Relaxed surfaces of Ba3SnS (Pnma)

Miller indices refer to the conventional cell with roughly a = 8.7 Å, b = 11.7 Å, c = 8.1 Å. A slab's termination, or an adsorbate's site, needn't be the most stable one. Unless it was free, the lattice is the bulk crystal's, which may come from another functional.

A (100) slab (24 Ba, 8 S and 8 Sn atoms), relaxed in r2SCAN+rVV10:
40
Lattice="8.0874 0 0 0 11.774 0 0 0 32.1797" pbc="T T F"
Ba 1.14 0.124 8.348
Ba 1.14 5.763 8.348
Ba 4.907 2.944 9.284
S 3.953 0.107 9.447
S 3.953 5.78 9.447
Ba 3.757 8.831 9.824
Sn 0.31 8.831 9.889
Sn 0.2 2.944 10.201
Ba 6.417 6.44 11.396
Ba 6.417 11.221 11.396
Ba 2.501 0.606 12.233
Ba 2.501 5.281 12.233
Sn 4.334 8.831 13.316
Ba 7.228 2.944 13.625
S 8.083 0.028 13.943
S 8.083 5.859 13.943
Ba 0.852 8.831 14.009
Sn 3.864 2.944 14.537
Ba 5.616 6.569 15.645
Ba 5.616 11.092 15.645
Ba 1.572 0.682 16.535
Ba 1.572 5.205 16.535
Sn 7.907 8.831 17.642
Ba 4.895 2.944 18.171
S 4.039 5.915 18.236
S 4.039 11.746 18.236
Ba 3.184 8.831 18.555
Sn 0.291 2.944 18.864
Ba 6.545 6.493 19.946
Ba 6.545 11.168 19.946
Ba 2.373 0.553 20.784
Ba 2.373 5.334 20.784
Sn 4.243 8.831 21.979
Sn 4.354 2.944 22.291
Ba 7.801 2.944 22.355
S 7.997 5.994 22.732
S 7.997 11.667 22.732
Ba 0.864 8.831 22.896
Ba 5.184 6.011 23.832
Ba 5.184 11.65 23.832

A (001) slab (24 Ba, 8 S and 8 Sn atoms), relaxed in r2SCAN+rVV10:
40
Lattice="8.6873 0 0 0 11.774 0 0 0 30.9731" pbc="T T F"
Ba 7.283 6.15 8.113
Ba 7.283 11.511 8.113
Ba 4.514 2.944 9.093
S 4.476 5.963 9.31
S 4.476 11.698 9.31
Sn 0.193 8.831 9.55
Sn 7.988 2.944 9.699
Ba 3.841 8.831 10.13
Ba 1.669 0.543 10.884
Ba 1.669 5.344 10.884
Ba 6.025 0.489 11.986
Ba 6.025 5.398 11.986
Ba 8.315 8.831 12.865
Sn 3.733 2.944 13.123
S 0.026 0.041 13.504
S 0.026 5.846 13.504
Sn 4.905 8.831 13.645
Ba 0.365 2.944 14.353
Ba 2.694 6.518 14.949
Ba 2.694 11.143 14.949
Ba 7.037 6.518 16.024
Ba 7.037 11.143 16.024
Ba 4.708 2.944 16.62
Sn 0.562 8.831 17.328
S 4.37 0.041 17.469
S 4.37 5.846 17.469
Sn 8.076 2.944 17.85
Ba 3.971 8.831 18.109
Ba 1.682 0.489 18.987
Ba 1.682 5.398 18.987
Ba 6.013 0.543 20.089
Ba 6.013 5.344 20.089
Ba 8.185 8.831 20.843
Sn 3.645 2.944 21.274
Sn 4.537 8.831 21.423
S 0.133 5.963 21.663
S 0.133 11.698 21.663
Ba 0.171 2.944 21.88
Ba 2.939 6.15 22.86
Ba 2.939 11.511 22.86

A (121) slab (36 Ba, 12 S and 12 Sn atoms), relaxed in r2SCAN+rVV10:
60
Lattice="11.869 0 0 -0.8478 16.6968 0 0 0 27.7459" pbc="T T F"
Ba 0.5 0.92 8.394
Ba 5.864 7.212 8.355
Ba -0.146 9.343 8.428
Ba 6.172 15.524 8.435
Ba 3.072 12.268 8.861
S 0.512 3.759 9.509
S 6.392 4.364 9.499
S 0.114 12.176 9.542
S 5.985 12.733 9.58
Ba 9.415 4.987 9.765
Sn 8.752 8.448 9.808
Sn 3.034 8.723 9.848
Ba 3.557 3.28 9.968
Sn 3.045 16.47 9.977
Sn 8.988 16.31 10.278
Ba 8.992 12.371 10.378
Ba 7.282 1.763 11.348
Ba 0.243 14.801 11.319
Ba 5.779 10.111 11.408
Ba 1.114 6.321 11.462
Ba 5.067 14.296 12.094
Ba -0.059 2.36 12.238
Ba 0.929 10.774 12.244
Ba 6.028 5.693 12.296
Ba 9.327 8.291 13.182
Sn 9.209 4.425 13.424
Sn 3.054 4.279 13.732
Ba 3.789 0.857 13.824
S 0.424 8.257 13.873
S 6.358 8.257 13.873
Ba 8.928 15.657 13.922
S 0 16.605 13.873
S 5.935 16.605 13.873
Sn 9.663 12.235 14.014
Sn 3.508 12.089 14.322
Ba 3.389 8.223 14.564
Ba 6.689 10.821 15.45
Ba -0.081 5.74 15.502
Ba 0.907 14.154 15.508
Ba 7.65 2.218 15.652
Ba 6.938 6.402 16.338
Ba -0.266 10.193 16.284
Ba 0.605 1.713 16.427
Ba 5.435 14.751 16.398
Ba 3.725 4.142 17.367
Sn 3.729 0.204 17.468
Sn 9.672 0.044 17.769
Ba 9.16 13.233 17.778
Sn 9.683 7.791 17.898
Sn 3.965 8.066 17.938
Ba 3.302 11.527 17.981
S 6.731 3.78 18.165
S 0.734 4.338 18.204
S 6.325 12.15 18.247
S 0.336 12.755 18.237
Ba 9.645 4.246 18.885
Ba 6.545 0.99 19.31
Ba 0.994 7.171 19.318
Ba 6.853 9.302 19.391
Ba 0.348 15.594 19.352

A (201) slab (36 Ba, 12 S and 12 Sn atoms), relaxed in r2SCAN+rVV10 with the first 20 atoms held:
60
Lattice="11.774 0 0 0 18.3601 0 0 0 26.9241" pbc="T T F"
Ba 2.944 7.697 11.727
S 0 8.632 11.84
S 5.887 8.632 11.84
Ba 8.831 9.567 11.953
Sn 8.831 17.334 12.309
Ba 8.831 2.403 13.036
Ba 6.566 14.327 12.998
Ba 11.095 14.327 12.998
Sn 2.944 12.321 13.096
Ba 6.566 6.029 13.472
Ba 11.095 6.029 13.472
S 0 3.014 13.753
S 5.887 3.014 13.753
Ba 0.679 0 14.035
Ba 5.208 0 14.035
Sn 8.831 12.067 14.411
Ba 2.944 3.625 14.47
Ba 0.679 10.062 14.509
Ba 5.208 10.062 14.509
Sn 2.944 7.055 15.197
Ba 2.944 1.769 7.912
S 6.046 1.47 8.102
S 11.615 1.47 8.102
Ba 8.831 2.608 8.116
Sn 8.831 10.227 8.724
Ba 8.831 13.65 8.955
Ba 6.547 7.158 9.145
Ba 11.114 7.158 9.145
Sn 2.944 5.216 9.493
Ba 6.243 17.374 9.839
Ba 11.418 17.374 9.839
S 5.931 14.236 9.856
S 11.73 14.236 9.856
Ba 0.36 11.217 10.122
Ba 5.527 11.217 10.122
Ba 2.944 14.799 10.582
Ba 0.524 3.065 10.68
Ba 5.363 3.065 10.68
Sn 8.831 5.023 10.67
Sn 2.944 18.313 11.202
Ba 2.944 14.999 15.337
Ba 8.831 16.444 15.569
S 0.016 15.716 15.669
S 5.871 15.716 15.669
Sn 8.831 6.084 16.265
Sn 2.944 0.954 16.708
Ba 6.56 2.921 16.851
Ba 11.101 2.921 16.851
Ba 8.831 9.603 16.867
Ba 6.199 13.173 17.348
Ba 11.462 13.173 17.348
Ba 0.407 7.091 17.581
Ba 5.48 7.091 17.581
S 0.054 10.089 17.649
S 5.833 10.089 17.649
Sn 8.831 0.584 17.746
Ba 0.65 17.25 18.296
Ba 5.237 17.25 18.296
Ba 2.944 10.75 18.578
Sn 2.944 14.137 18.612
